Relaxed structures: amorphous Ge28Ga8Se50Te14

A learned potential made each cell by melting and quenching, and DFT then relaxed it at 0 K.

A cell of the glass, with its volume free (8 Ga, 28 Ge, 50 Se and 14 Te atoms), relaxed in r2SCAN+rVV10:
100
Lattice="14.3172 0 0 0 14.3172 0 0 0 14.3172" pbc="T T T"
Ge 11.522 11.78 0.031
Se 5.46 13.192 0.027
Te 0.684 4.525 0.076
Se 6.354 6.56 0.317
Ge 3.44 5.313 0.431
Se 12.055 6.19 0.668
Se 3.967 2.859 0.768
Se 9.247 8.709 1.02
Ge 2.166 10.327 0.994
Ge 11.69 8.464 1.142
Se 1.182 8.159 1.156
Se 4.517 9.95 1.24
Se 7.357 1.345 1.86
Te 9.965 5.382 2.02
Se 12.112 12.924 2.042
Ge 5.674 14.046 2.247
Se 13.315 2.292 2.504
Ge 5.984 6.717 2.663
Ge 0.936 3.797 2.775
Te 0.942 11.755 2.838
Se 3.739 5.826 3.019
Se 3.619 0.4 3.21
Ge 1.913 7.476 3.301
Se 12.354 9.005 3.347
Se 7.214 4.987 3.618
Ga 8.708 9.024 3.584
Ge 11.45 11.209 3.606
Se 6.325 8.779 3.68
Se 9.131 11.375 3.718
Se 6.202 12.356 3.984
Te 14.297 6.059 4.156
Ge 12.107 2.637 4.467
Te 10.969 4.986 4.56
Ge 3.984 12.947 4.807
Se 3.115 8.864 4.852
Ge 2.29 11.077 4.893
Te 10.578 0.575 4.951
Se 0.364 0.027 5.292
Te 7.095 1.85 5.347
Te 2.785 3.232 5.418
Se 9.506 7.796 5.434
Ga 7.642 6.303 5.711
Se 12.445 11.394 5.775
Ga 6.879 13.731 6.069
Ge 12.527 13.717 6.206
Ge 0.902 1.918 6.627
Ge 4.813 2.04 6.589
Se 13.177 3.124 6.6
Se 5.519 6.65 6.821
Se 5.146 10.418 6.988
Se 1.406 11.611 7.03
Se 8.414 4.435 7.125
Se 4.578 13.922 7.084
Se 8.556 12.474 7.226
Se 12.409 8.464 8.051
Ge 3.077 10.421 8.225
Ga 6.416 5.026 8.252
Ga 6.957 11.09 8.498
Se 0.792 4.993 8.616
Te 10.817 4.971 8.57
Se 2.103 8.197 8.588
Se 8.185 8.85 8.646
Te 12.211 0.028 8.738
Se 1.664 1.177 8.767
Se 4.85 3.18 8.755
Se 8.201 1.686 9.372
Ga 10.551 8.96 9.482
Ge 14.222 8.784 9.577
Ge 8.962 13.469 9.72
Ge 1.253 3.169 10.045
Ge 13.131 5.152 10.041
Ge 5.852 1.149 10.199
Se 0.209 11.084 10.23
Ge 12.467 12.211 10.281
Ge 4.446 8.794 10.409
Se 3.563 11.139 10.374
Se 6.808 12.438 10.437
Se 7.078 5.654 10.661
Se 10.484 11.032 10.667
Ge 9.527 5.402 10.761
Ga 7.692 8.049 10.878
Se 13.528 3.061 11.229
Se 3.119 3.682 11.445
Te 13.839 7.199 11.609
Se 10.027 7.623 11.614
Ga 8.681 2.111 11.687
Se 6.399 9.582 12.221
Te 3.012 7.638 12.383
Se 1.839 0.56 12.507
Se 6.361 2.453 12.481
Se 10.091 3.889 12.466
Te 12.544 13.558 12.66
Se 9.068 0.011 12.891
Se 1.748 11.463 13.32
Ge 2.277 2.661 13.453
Ge 4.992 8.379 13.791
Se 12.747 9.82 13.848
Ge 7.021 0.614 13.919
Te 9.005 11.07 14.207
Ge 0.711 13.504 14.231

A cell of the glass, with its volume free (8 Ga, 28 Ge, 50 Se and 14 Te atoms), relaxed in r2SCAN+rVV10:
100
Lattice="14.3729 0 0 0 14.3729 0 0 0 14.3729" pbc="T T T"
Te 6.031 6.535 0.089
Ga 3.874 1.039 0.231
Te 0.02 9.565 0.313
Se 1.562 1.587 0.425
Se 5.453 2.806 0.59
Ge 9.242 13.247 0.616
Se 11.922 1.797 0.818
Ge 10.909 5.293 0.844
Se 2.134 5.414 1.044
Se 8.242 11.202 1.023
Te 4.519 13.21 1.439
Se 9.736 7.345 1.723
Ga 1.798 3.316 2.104
Ga 11.968 12.762 2.331
Se 13.967 13.94 2.577
Se 9.109 3.299 2.749
Ge 10.866 1.681 2.925
Ge 13.943 9.715 2.859
Se 11.642 10.431 2.897
Se 9.837 13.798 3.005
Ge 5.773 2.749 3.155
Se 6.157 0.253 3.332
Se 14.056 3.689 3.27
Te 3.748 8.338 3.28
Se 3.329 2.536 3.837
Se 13.571 7.628 3.917
Se 6.859 10.586 3.932
Ge 3.724 14.349 3.922
Se 7.247 6.061 4.28
Se 0.951 10.984 4.464
Ge 14.242 13.132 4.746
Ge 8.845 4.388 4.864
Te 3.132 6.196 4.854
Ga 11.904 8.96 4.967
Ge 5.067 9.666 5.097
Se 11.73 1.493 5.209
Ge 14.018 2.391 5.211
Se 11.031 5.211 5.285
Se 1.134 0.578 5.73
Se 9.693 8.632 5.701
Ge 5.477 6.195 5.941
Se 3.846 11.563 5.895
Te 7.934 11.976 5.931
Se 8.066 2.633 6.22
Te 12.036 12.939 6.168
Se 0.06 4.166 6.811
Se 5.697 8.345 6.984
Te 12.915 10.363 7.04
Ge 5.655 12.621 7.004
Te 5.222 0.726 7.457
Ge 10.652 5.516 7.616
Se 5.155 4.618 7.706
Ge 10.692 9.102 7.773
Ge 7.404 4.003 8.059
Se 8.435 6.136 8.142
Se 1.887 12.865 8.238
Te 8.98 13.85 8.293
Se 11.142 3.405 8.515
Se 11.973 7.213 8.591
Se 13.27 1.154 8.84
Se 2.295 6.273 8.833
Ge 0.166 3.175 8.994
Se 2.341 2.144 9.245
Se 2.231 9.821 9.169
Se 8.972 9.762 9.232
Ge 0.946 0.2 9.504
Te 5.767 11.676 9.487
Ge 6.69 0.125 9.751
Ge 3.385 7.975 9.99
Ge 3.203 11.819 9.985
Ge 9.594 11.945 9.952
Se 7.593 2.903 10.132
Se 5.688 7.659 10.437
Te 12.133 12.285 10.365
Ge 10.035 3.491 10.642
Se 14.19 4.45 11.001
Ga 2.058 5.444 11.069
Te 12.755 9.803 11.307
Se 10.939 1.535 11.639
Se 0.524 13.911 11.749
Ge 9.415 5.673 11.831
Se 3.849 4.083 11.935
Se 8.355 12.562 11.881
Ge 2.027 2.219 12.112
Se 4.136 0.549 12.157
Ge 2.681 12.985 12.197
Se 2.542 7.706 12.286
Se 8.6 8.6 12.457
Ge 5.012 8.031 12.71
Se 11.607 6.571 12.931
Ga 7.575 10.636 13.13
Se 5.162 10.347 13.176
Ga 9.959 2.08 13.735
Ge 11.995 10.138 13.819
Se 8.916 4.272 13.865
Ge 10.303 8.297 14.044
Te 11.732 12.818 14.053
Se 8.033 0.717 14.304
Ga 4.112 4.78 14.301
Se 2.406 12.176 14.358

A cell of the glass, with its volume free (8 Ga, 28 Ge, 50 Se and 14 Te atoms), relaxed in r2SCAN+rVV10:
100
Lattice="14.4181 0 0 0 14.4181 0 0 0 14.4181" pbc="T T T"
Se 5.662 7.339 0.089
Ge 9.99 7.582 0.208
Ge 12.399 13.285 0.223
Ge 1.444 3.785 0.313
Se 7.008 4.098 0.294
Ga 4.255 9.183 0.293
Se 2.702 13.408 0.537
Se 12.085 8.684 0.706
Ge 6.665 1.794 0.877
Ge 3.039 1.27 1.051
Se 10.828 4.041 1.164
Se 8.711 0.673 1.349
Ge 4.709 5.383 1.333
Se 0.922 2.019 1.827
Te 1.666 6.046 1.753
Ga 8.696 4.897 1.863
Se 8.795 7.208 2.182
Se 13.296 12.79 2.338
Ge 9.972 2.308 2.505
Te 2.951 9.383 2.596
Te 4.92 1.67 2.775
Ge 2.852 11.997 3.416
Se 11.94 1.605 3.486
Se 9.491 13.008 3.769
Te 5.509 5.942 3.929
Ge 11.73 13.706 3.903
Se 8.413 3.515 3.951
Se 7.961 9.749 4.022
Se 5.192 12.48 3.998
Ge 1.606 5.292 4.319
Te 13.576 4.539 4.379
Se 11.97 10.009 4.384
Ga 4.179 8.027 4.532
Ge 9.865 10.918 4.852
Se 1.861 0.19 5.075
Se 3.171 3.768 5.231
Ge 6.295 10.86 5.328
Se 1.897 7.323 5.639
Te 1.207 10.808 5.592
Te 9.558 6.809 5.864
Se 12.628 13.598 6.034
Se 5.988 1.167 6.068
Ge 9.883 4.14 6.094
Ge 1.66 2.215 6.285
Se 4.967 9.245 6.401
Ge 12.899 11.161 6.402
Te 13.631 3.017 6.672
Ge 1.725 12.974 6.828
Te 9.752 10.887 7.434
Te 7.303 12.12 7.374
Se 9.665 0.767 7.571
Se 7.687 4.101 7.578
Ge 7.467 1.721 7.842
Se 3.914 12.687 7.781
Ge 4.616 0.529 7.911
Se 12.625 8.219 7.9
Ga 2.527 6.759 7.967
Se 4.724 5.89 8.168
Ge 10.506 7.021 8.222
Se 2.754 2.006 8.455
Te 0.149 13.223 8.864
Se 0.721 5.402 9.029
Se 1.91 8.893 9.115
Se 10.954 5.033 9.401
Ge 14.225 7.631 9.529
Se 8.8 8.146 9.468
Se 6.182 0.945 9.68
Ge 10.467 1.148 9.772
Ga 8.637 4.417 9.829
Se 12.57 2.274 10.066
Ge 2.133 14.243 10.22
Ge 5.255 6.454 10.374
Se 5.324 9.032 10.471
Se 11.26 13.44 10.744
Se 8.213 11.632 11.018
Se 11.601 9.775 11.167
Te 8.779 2.247 11.341
Se 4.366 12.551 11.34
Se 7.067 5.443 11.397
Ga 3.063 8.634 11.371
Ga 1.057 5.622 11.519
Ge 9.911 8.12 11.555
Ge 12.891 0.647 11.751
Se 14.011 7.523 11.82
Ge 6.105 11.04 11.905
Se 3.396 6.246 12.008
Se 0.785 0.474 12.151
Ge 9.206 13.42 12.49
Te 10.526 5.857 12.751
Se 14.302 4.134 12.998
Te 14.017 11.872 13.19
Se 6.058 0.643 13.31
Se 8.659 9.077 13.328
Se 2.366 9.702 13.308
Ge 11.976 10.308 13.43
Se 3.387 2.835 13.69
Ga 4.682 13.116 13.695
Se 12.003 1.105 13.929
Se 5.985 11.088 14.35
Se 10.362 11.934 14.329

A cell of the glass, with its volume free (8 Ga, 28 Ge, 50 Se and 14 Te atoms), relaxed in r2SCAN+rVV10:
100
Lattice="14.4631 0 0 0 14.4631 0 0 0 14.4631" pbc="T T T"
Se 5.361 5.036 0.443
Se 0.399 0.776 0.839
Se 12.982 4.162 0.815
Se 9.098 4.092 1.008
Te 7.492 0.958 1.158
Se 1.793 6.881 1.181
Ge 5.883 13.242 1.246
Ge 9.349 13.315 1.211
Se 7.591 7.545 1.932
Se 13.814 9.084 1.896
Ge 0.932 10.939 1.943
Ga 0.425 5.005 1.959
Ge 7.23 5.147 2.037
Ga 3.593 5.515 2.079
Te 3.688 14.133 2.148
Se 2.281 3.453 2.386
Te 7.426 11.507 2.431
Ga 12.304 12.583 2.356
Se 3.028 10.212 2.686
Se 10.814 14.358 3.131
Se 0.053 12.711 3.205
Se 10.846 10.837 3.412
Ge 1.926 8.141 3.506
Ge 5.922 8.555 3.772
Te 7.65 1.54 3.92
Ge 12.571 9.245 3.922
Se 11.199 7.31 3.993
Te 6.212 3.89 4.125
Se 4.141 6.677 4.118
Se 0.103 5.639 4.389
Ga 1.344 3.466 4.713
Te 10.534 3.764 4.701
Ge 6.343 12.778 4.69
Se 13.978 2.047 4.924
Ga 10.364 12.781 5.002
Ge 12.28 5.614 5.253
Se 7.652 7.642 5.346
Se 14.048 9.73 5.667
Te 0.749 0.086 6.095
Te 5.307 10.603 6.065
Se 8.34 12.888 6.139
Se 3.12 3.541 6.266
Se 12.177 13.221 6.487
Se 4.864 0.141 6.552
Se 2.156 11.927 6.741
Ge 2.856 1.284 6.998
Ge 6.278 6.279 7.039
Ge 10.035 3.424 7.237
Ge 7.489 9.489 7.178
Ge 12.657 11.017 7.184
Se 10.537 9.904 7.267
Se 12.337 6.476 7.484
Se 8.41 1.73 7.683
Ge 4.335 12.524 7.925
Se 1.547 8.124 8.029
Te 8.772 5.49 8.351
Te 12.127 2.481 8.478
Ge 1.567 10.484 8.488
Se 6.227 8.033 8.704
Ge 13.197 4.772 8.933
Se 5.172 3.469 9.055
Ge 7.518 3.337 9.244
Se 1.124 4.775 9.16
Se 13.845 11.079 9.243
Te 2.223 0.929 9.505
Ge 10.039 10.388 9.542
Se 6.198 14.274 9.905
Se 7.815 11.173 9.981
Ge 2.658 8.076 10.106
Ge 4.591 1.506 10.303
Se 3.073 10.416 10.37
Se 4.113 6.311 10.48
Se 10.548 8.3 10.46
Se 11.191 12.085 10.781
Se 12.742 5.626 11.17
Ge 0.617 5.304 11.412
Se 7.907 2.988 11.572
Te 10.308 3.922 11.682
Se 14.285 14.076 11.754
Ge 9.074 12.001 11.864
Te 12.521 1.466 12.142
Se 1.234 7.565 12.089
Ga 6.368 14.25 12.275
Se 7.77 6.742 12.54
Ga 9.664 8.513 12.639
Se 8.732 14.182 12.737
Te 4.821 1.842 12.914
Se 1.565 3.685 12.903
Ge 3.477 6.539 12.936
Se 5.266 12.432 13.526
Ge 9.58 5.561 13.63
Se 4.523 8.704 13.593
Se 8.889 10.497 13.682
Ge 14.099 2.592 13.888
Ge 14.147 13.331 13.972
Ge 3.09 14 13.952
Se 1.333 11.586 14.117
Se 11.029 7.281 14.21
Ga 6.257 7.368 14.357
Se 12.061 12.349 14.447

A cell of the glass, with its volume free (8 Ga, 28 Ge, 50 Se and 14 Te atoms), relaxed in r2SCAN+rVV10:
100
Lattice="14.4081 0 0 0 14.4081 0 0 0 14.4081" pbc="T T T"
Ga 7.811 8.845 0.099
Ge 2.445 8.593 0.153
Ga 9.614 11.391 0.255
Ge 11.226 8.013 0.486
Se 5.435 3.556 0.865
Se 3.425 11.932 0.886
Ge 10.78 3.83 1.011
Se 6.875 6.92 1.148
Se 2.359 1.297 1.208
Se 6.186 0.121 1.251
Te 9.79 13.786 1.296
Se 1.677 4.852 1.521
Se 10.886 5.975 1.919
Se 9.223 9.667 1.893
Ga 3.953 14.09 1.928
Ge 3.39 3.251 2.008
Se 12.861 11.148 2.009
Te 2.109 9.253 2.621
Ge 7.558 13.206 2.706
Se 13.605 0.275 2.817
Te 14.305 7.589 2.823
Se 10.398 2.516 2.994
Ga 11.791 13.087 2.955
Se 5.567 10.175 3.189
Se 4.216 6.536 3.617
Ge 13.073 9.664 3.814
Ge 12.529 2.052 3.907
Ge 7.774 10.965 4.041
Se 3.428 13.484 4.23
Se 3.639 2.948 4.393
Ge 5.727 8.19 4.397
Se 7.444 0.453 4.541
Te 14.007 4.116 4.531
Se 8.038 7.835 4.706
Se 7.211 3.958 4.82
Se 11.056 9.174 4.943
Ge 5.045 4.775 4.983
Se 10.857 12.76 5.103
Se 0.305 10.768 5.249
Ge 5.354 13.895 5.409
Ga 8.352 5.741 5.888
Se 10.633 5.191 5.981
Ge 13.089 12.996 6.132
Se 12.082 1.308 6.166
Se 6.47 11.921 6.347
Ga 11.491 7.332 6.456
Se 4.782 8.47 6.647
Ge 13.78 2.874 6.785
Ga 7.581 14.024 7
Se 13.828 7.353 7.062
Ge 4.994 6.084 7.231
Se 5.491 0.836 7.344
Ge 14.106 9.667 7.29
Se 1.597 2.515 7.541
Ge 7.168 8.716 7.737
Ge 9.999 10.428 7.673
Se 1.811 13.447 7.939
Se 7.255 6.145 8.116
Se 12.46 11.222 8.13
Se 9.523 14.256 8.302
Se 10.272 8.109 8.445
Se 12.468 3.443 8.759
Se 1.504 9.672 8.845
Se 3.469 6.362 9.04
Ge 1.062 0.924 9.234
Ge 1.455 11.888 9.641
Te 12.892 0.742 9.673
Te 4.282 2.552 9.995
Se 9.709 11.098 10.284
Ge 8.455 0.342 10.372
Te 14.308 4.363 10.363
Te 6.251 9.069 10.371
Te 12.333 7.869 10.572
Se 7.674 2.577 10.661
Se 6.554 13.422 10.741
Ge 4.07 4.967 10.914
Te 13.545 12.456 10.91
Ga 7.432 11.236 11.159
Se 10.543 4.613 11.258
Ge 3.62 9.091 11.271
Te 3.466 11.936 11.293
Te 2.375 1.278 11.499
Ge 10.616 9.417 11.777
Se 10.206 0.441 12.009
Se 2.107 5.649 12.107
Se 6.041 5.623 12.062
Ge 9.464 2.721 12.197
Ge 12.625 4.627 12.374
Se 9.362 7.732 12.953
Te 13.319 7.01 13.199
Se 0.823 9.77 13.24
Te 0.157 13.718 13.208
Se 11.584 10.856 13.373
Ge 1.964 11.873 13.508
Se 4.537 9.069 13.574
Se 7.376 11.105 13.625
Se 12.661 3.001 14.135
Se 8.7 3.327 14.346
Ge 5.257 5.746 14.316
Ge 2.804 6.179 14.34

A cell of the glass, with its volume free (8 Ga, 28 Ge, 50 Se and 14 Te atoms), relaxed in r2SCAN+rVV10:
100
Lattice="14.4514 0 0 0 14.4514 0 0 0 14.4514" pbc="T T T"
Ge 10.067 9.472 0.028
Se 9.617 1.131 0.422
Ga 14.004 1.996 0.476
Se 10.619 4.712 0.541
Se 12.069 8.283 0.575
Se 8.457 7.969 0.939
Se 13.217 14.189 0.926
Te 10.036 11.79 1.205
Te 6.552 3.742 1.632
Ge 10.472 6.795 1.564
Ga 9.131 3.179 1.718
Se 6.403 11.146 1.693
Ga 0.27 12.284 1.7
Se 1.79 8.473 1.906
Se 2.493 13.07 2.067
Ge 0.131 5.013 2.395
Ge 3.942 10.776 2.352
Se 13.543 2.932 2.64
Se 2.454 4.818 3.011
Se 13.417 10.827 2.973
Ge 2.925 7.104 3.484
Te 13.462 7.069 3.622
Se 10.996 14.077 3.629
Se 7.33 0.358 3.701
Te 9.675 10.226 3.69
Se 3.832 1.487 3.806
Ge 6.088 2.397 3.77
Se 5.203 7.872 3.781
Se 11.05 6.422 3.898
Se 9.984 3.208 4.003
Ge 9.39 1.07 4.642
Te 5.391 12.056 4.604
Se 14.289 14.176 4.787
Ge 10.876 12.109 4.992
Ge 13.44 11.916 5.092
Ge 4.01 14.174 5.352
Se 6.295 3.94 5.527
Se 2.23 7.461 5.739
Ge 4.448 8.282 6.024
Ge 1.694 13.409 6.042
Te 1.177 10.904 6.291
Te 8.946 12.72 6.699
Te 8.021 8.237 6.909
Se 9.455 0.744 7.02
Te 4.621 10.775 6.962
Se 5.35 0.263 7.361
Te 10.395 4.941 7.381
Te 11.63 8.731 7.383
Ga 5.598 2.785 7.471
Se 5.795 7.082 7.584
Se 0.009 5.505 7.674
Se 1.273 14.438 8.192
Se 3.3 3.1 8.283
Se 12.702 12.742 8.48
Ge 12.597 4.399 8.616
Se 13.497 2.229 8.78
Ga 3.469 0.751 8.914
Se 7.191 3.725 8.993
Se 2.915 6.777 9.065
Ga 10.819 6.856 9.119
Ge 11.851 10.628 9.082
Ge 8.06 9.187 9.336
Ge 0.438 12.403 9.589
Te 9.416 11.443 9.834
Ge 0.433 6.285 9.963
Se 3.947 10.257 10.038
Ge 3.772 4.586 10.319
Se 12.208 5.587 10.676
Se 10.428 1.136 10.755
Se 9.196 7.653 10.758
Ge 6.088 9.614 10.835
Ga 12.767 1.46 10.885
Se 3.569 13.842 10.852
Ge 3.383 8.125 10.959
Se 7.369 0.332 11.057
Ge 7.163 2.731 11.098
Se 1.414 3.91 11.058
Se 12.638 9.744 11.157
Se 14.399 14.201 11.558
Se 5.461 7.65 12.032
Ge 10.382 10.095 12.002
Ge 5.253 0.428 12.081
Se 5.004 2.772 12.227
Se 7.121 11.306 12.23
Se 1.453 8.429 12.274
Se 8.688 3.989 12.445
Ge 10.207 2.186 12.87
Te 10.659 12.73 12.867
Se 12.626 2.83 12.959
Ge 13.198 13.012 13.275
Ge 1.829 4.192 13.391
Se 3.552 10.692 13.798
Se 3.702 5.571 13.885
Se 0.148 11.227 13.906
Ge 5.635 11.698 14.049
Ge 2.54 13.004 13.95
Te 14.285 5.669 14.273
Ga 2.018 7.233 14.288
Se 5.21 14.074 14.31
Se 1.888 2.061 14.386
